Relaxed surfaces of NbFO2 (P3121)

Miller indices refer to the conventional cell with roughly a = 5.5 Å, c = 6.8 Å. A slab's termination, or an adsorbate's site, needn't be the most stable one. Unless it was free, the lattice is the bulk crystal's, which may come from another functional.

A (10-11) slab (18 F, 18 Nb and 36 O atoms), relaxed in r2SCAN+rVV10:
72
Lattice="5.5506 0 0 0 16.4985 0 0 0 26.5119" pbc="T T F"
O 4.618 11.917 7.201
O 1.737 3.643 7.263
F 4.659 6.492 7.598
Nb 4.467 11.893 8.881
O 0.438 15.907 8.933
Nb 1.759 3.631 8.953
F 3.192 15.977 9.035
F 3.269 2.003 9.061
O 3.142 13.327 9.148
F 0.428 10.441 9.19
O 3.137 10.446 9.164
O 0.403 2.133 9.317
F 0.389 7.901 9.332
O 3.338 4.778 9.38
O 0.545 5.029 9.439
Nb 4.552 6.128 9.435
O 3.101 7.672 9.36
O 0.414 13.189 9.394
Nb 4.813 0.734 9.51
Nb 1.696 14.458 9.531
Nb 2.003 9.052 9.628
F 2.044 3.293 11.21
O 4.69 0.512 11.314
F 4.662 11.652 11.287
O 1.798 14.797 11.327
O 4.599 6.52 11.368
O 1.943 9.111 11.466
O 0.488 4.838 13.045
F 0.441 13.234 13.036
O 0.612 1.994 13.134
Nb 1.741 3.439 13.138
F 3.201 4.937 13.055
O 3.242 13.13 13.082
O 3.416 2.241 13.155
Nb 4.555 11.683 13.239
Nb 4.555 0.876 13.273
Nb 4.797 6.279 13.256
Nb 2.055 14.529 13.256
Nb 1.741 9.12 13.374
O 3.416 10.317 13.357
O 0.612 10.564 13.378
O 3.242 15.927 13.429
F 3.201 7.622 13.457
O 0.488 7.721 13.467
F 0.441 15.824 13.476
O 1.943 3.447 15.046
O 4.599 6.038 15.144
F 4.662 0.906 15.225
O 4.69 12.046 15.198
O 1.798 14.261 15.185
F 2.044 9.266 15.302
Nb 2.003 3.506 16.884
Nb 4.813 11.825 17.002
Nb 1.696 14.599 16.981
Nb 4.552 6.431 17.077
O 0.545 7.53 17.073
O 3.338 7.78 17.132
O 0.414 15.868 17.118
F 0.389 4.657 17.18
O 3.101 4.886 17.152
O 0.403 10.426 17.195
F 0.428 2.117 17.321
O 3.137 2.113 17.348
O 3.142 15.73 17.364
F 3.269 10.555 17.451
F 3.192 13.08 17.477
Nb 4.467 0.666 17.631
Nb 1.759 8.927 17.559
O 0.438 13.15 17.579
F 4.659 6.067 18.914
O 1.737 8.915 19.249
O 4.618 0.642 19.311

A (10-11) slab (30 F, 30 Nb and 60 O atoms), relaxed in r2SCAN+rVV10 with the first 46 atoms held:
120
Lattice="5.5506 0 0 0 16.4985 0 0 0 34.3249" pbc="T T F"
O 3.343 2.267 13.289
F 3.183 7.598 13.334
O 0.567 10.516 13.289
F 0.407 15.848 13.334
Nb 1.754 3.433 13.391
O 0.444 7.68 13.41
Nb 4.53 11.682 13.391
O 3.219 15.929 13.41
F 4.736 0.754 15.209
O 1.764 3.635 15.215
O 4.54 6.122 15.203
F 1.961 9.003 15.209
O 4.54 11.885 15.215
O 1.764 14.372 15.203
O 3.219 2.078 17.009
Nb 4.53 6.325 17.028
O 0.444 10.327 17.009
Nb 1.754 14.574 17.028
F 0.407 2.159 17.085
O 0.567 7.491 17.13
F 3.183 10.408 17.085
O 3.343 15.74 17.13
Nb 2.042 3.478 17.162
F 0.407 4.797 17.24
O 3.343 7.715 17.195
Nb 4.817 11.728 17.162
F 3.183 13.047 17.24
O 0.567 15.964 17.195
Nb 4.53 0.632 17.297
O 3.219 4.879 17.316
Nb 1.754 8.881 17.297
O 0.444 13.128 17.316
O 4.54 0.834 19.122
O 1.764 3.321 19.11
F 4.736 6.202 19.116
O 1.764 9.083 19.122
O 4.54 11.57 19.11
F 1.961 14.452 19.116
Nb 1.754 3.524 20.934
O 3.219 7.526 20.915
Nb 4.53 11.773 20.934
O 0.444 15.775 20.915
O 3.343 4.69 21.036
F 0.407 7.607 20.991
O 0.567 12.939 21.036
F 3.183 15.857 20.991
O 4.626 11.87 7.294
O 1.766 3.633 7.375
F 4.562 6.246 7.483
Nb 4.438 11.861 8.974
O 0.401 15.897 8.954
F 3.163 15.947 9.004
F 3.186 1.958 9.11
Nb 1.736 3.607 9.067
F 0.371 7.842 9.058
O 3.105 7.618 9.237
O 3.078 10.399 9.15
O 3.114 13.296 9.172
O 0.327 2.13 9.291
Nb 4.525 6.08 9.346
F 0.371 10.382 9.256
O 0.389 13.168 9.419
Nb 4.765 0.72 9.477
O 3.353 4.71 9.472
O 0.553 5.055 9.458
Nb 1.964 8.979 9.502
Nb 1.672 14.429 9.542
O 4.615 0.584 11.301
F 1.905 3.285 11.345
O 4.603 6.528 11.297
O 1.841 8.959 11.337
F 4.581 11.7 11.338
O 1.774 14.759 11.326
O 0.453 4.849 13.077
F 3.184 4.935 13.126
Nb 4.802 6.273 13.127
O 3.212 13.14 13.13
F 0.408 13.211 13.145
Nb 4.534 0.892 13.209
Nb 1.738 9.116 13.218
O 0.544 2.006 13.297
O 3.324 10.288 13.319
Nb 2.036 14.523 13.273
O 0.544 4.951 21.028
O 3.324 13.167 21.006
Nb 4.534 6.065 21.115
Nb 2.036 8.932 21.052
Nb 1.738 14.339 21.107
Nb 4.802 0.684 21.198
F 3.184 2.022 21.199
O 0.453 2.107 21.247
F 0.408 10.244 21.18
O 3.212 10.315 21.194
O 4.603 0.428 23.028
F 1.905 3.671 22.98
O 4.615 6.373 23.023
O 1.774 8.696 22.998
F 4.581 11.755 22.987
O 1.841 14.496 22.988
Nb 4.765 6.237 24.848
Nb 1.672 9.026 24.782
Nb 1.964 14.476 24.823
O 0.553 1.901 24.867
O 3.353 2.246 24.853
O 0.389 10.287 24.906
Nb 4.525 0.876 24.979
O 0.327 4.826 25.034
F 0.371 13.073 25.069
O 3.105 15.837 25.088
F 3.186 4.998 25.215
O 3.114 10.159 25.153
O 3.078 13.056 25.175
Nb 1.736 3.349 25.258
F 3.163 7.508 25.32
F 0.371 15.613 25.267
O 0.401 7.558 25.371
Nb 4.438 11.595 25.351
F 4.562 0.711 26.842
O 1.766 3.324 26.95
O 4.626 11.585 27.03
